Relaxed structures: Cmcm TiSi2(010) on Fm-3m PrN(100)

1 cell of TiSi2(010) on 1 of PrN(100), with [001] along [011]; the film is strained by +4.4% and +3.2% in the plane and −1.8% along its normal. The learned potential PET-MAD placed the film on the substrate, for up to three pairs of terminations. DFT then relaxed up to 6 Å on each side of the interface, with the rest of the substrate held and the rest of the film rigid, and the same atoms of each slab alone.

The interface (9 N, 9 Pr, 8 Si and 4 Ti atoms), relaxed in r2SCAN+rVV10:
30
Lattice="3.6786 0 0 0 3.6786 0 0 0 48" pbc="T T F"
Pr 0.002 0.002 6.833
N 1.835 1.831 6.942
N 3.676 0.002 9.308
Pr 1.841 1.839 9.399
Pr 0 0 12.032
N 1.839 1.839 12.032
N 0 0 14.633
Pr 1.839 1.839 14.633
Pr 0 0 17.234
N 1.839 1.839 17.234
N 0 0 19.835
Pr 1.839 1.839 19.835
Pr 0 0 22.436
N 1.839 1.839 22.436
Pr 1.841 1.839 24.975
N 0.002 3.678 25.07
Pr 0.003 3.677 27.562
N 1.843 1.837 27.845
Ti 1.844 1.837 29.808
Si 0.005 3.676 30.489
Si 1.844 3.675 32.036
Ti 0.005 1.836 32.603
Si 1.845 1.836 34.548
Si 0.006 3.675 34.572
Ti 1.845 3.676 36.515
Si 0.006 1.836 37.089
Si 1.844 1.836 38.701
Ti 0.005 3.674 39.135
Si 0.008 1.841 41.139
Si 1.842 3.673 41.115

The slab of Fm-3m PrN(100) alone (9 N and 9 Pr atoms), relaxed in r2SCAN+rVV10:
18
Lattice="3.6786 0 0 0 3.6786 0 0 0 34.56" pbc="T T F"
Pr 0.002 0.002 6.878
N 1.835 1.831 6.987
N 3.676 0.002 9.353
Pr 1.841 1.839 9.444
Pr 0 0 12.076
N 1.839 1.839 12.076
N 0 0 14.678
Pr 1.839 1.839 14.678
Pr 0 0 17.279
N 1.839 1.839 17.279
N 0 0 19.88
Pr 1.839 1.839 19.88
Pr 0 0 22.481
N 1.839 1.839 22.481
Pr 1.839 1.838 25.097
N 0.001 0 25.157
N 1.833 1.84 27.529
Pr 0.003 3.678 27.63

The strained slab of Cmcm TiSi2(010) alone (8 Si and 4 Ti atoms), relaxed in r2SCAN+rVV10:
12
Lattice="3.6786 0 0 0 3.6786 0 0 0 24" pbc="T T F"
Ti 1.847 1.834 6.51
Si 0.008 3.673 6.603
Si 1.848 3.673 8.346
Ti 0.009 1.834 8.934
Si 1.847 1.834 10.892
Si 0.008 3.673 10.907
Ti 1.848 3.674 12.852
Si 0.009 1.834 13.426
Si 1.846 1.834 15.038
Ti 0.007 3.672 15.472
Si 0.01 1.839 17.476
Si 1.845 3.671 17.451

The interface (9 N, 9 Pr, 8 Si and 4 Ti atoms), relaxed in r2SCAN+rVV10:
30
Lattice="3.6786 0 0 0 3.6786 0 0 0 48" pbc="T T F"
Pr 0.002 0.002 6.636
N 1.835 1.831 6.744
N 3.676 0.002 9.111
Pr 1.841 1.839 9.201
Pr 0 0 11.834
N 1.839 1.839 11.834
N 0 0 14.435
Pr 1.839 1.839 14.435
Pr 0 0 17.036
N 1.839 1.839 17.036
N 0 0 19.637
Pr 1.839 1.839 19.637
Pr 0 0 22.239
N 1.839 1.839 22.239
Pr 1.84 1.839 24.821
N 0.001 0.003 24.892
Pr 0.001 0.002 27.385
N 1.841 1.841 27.358
Si 1.841 1.842 29.22
Ti 0 0.005 30.393
Si 1.839 0.006 32.305
Si 0 1.845 32.314
Ti 1.839 1.845 34.303
Si 3.678 0.006 34.831
Si 1.839 0.005 36.38
Ti 0 1.843 36.922
Si 0.003 0.01 38.928
Si 1.843 1.848 38.907
Ti 1.841 0.002 40.866
Si 0.002 1.84 41.359

The strained slab of Cmcm TiSi2(010) alone (8 Si and 4 Ti atoms), relaxed in r2SCAN+rVV10:
12
Lattice="3.6786 0 0 0 3.6786 0 0 0 25.6" pbc="T T F"
Si 1.837 1.846 7.122
Ti 3.676 0.007 7.505
Si 1.836 0.008 9.464
Si 3.676 1.847 9.466
Ti 1.837 1.847 11.453
Si 3.676 0.008 12.029
Si 1.837 0.007 13.578
Ti 3.676 1.845 14.12
Si 0 0.012 16.126
Si 1.841 1.85 16.105
Ti 1.839 0.004 18.064
Si 0 1.842 18.557
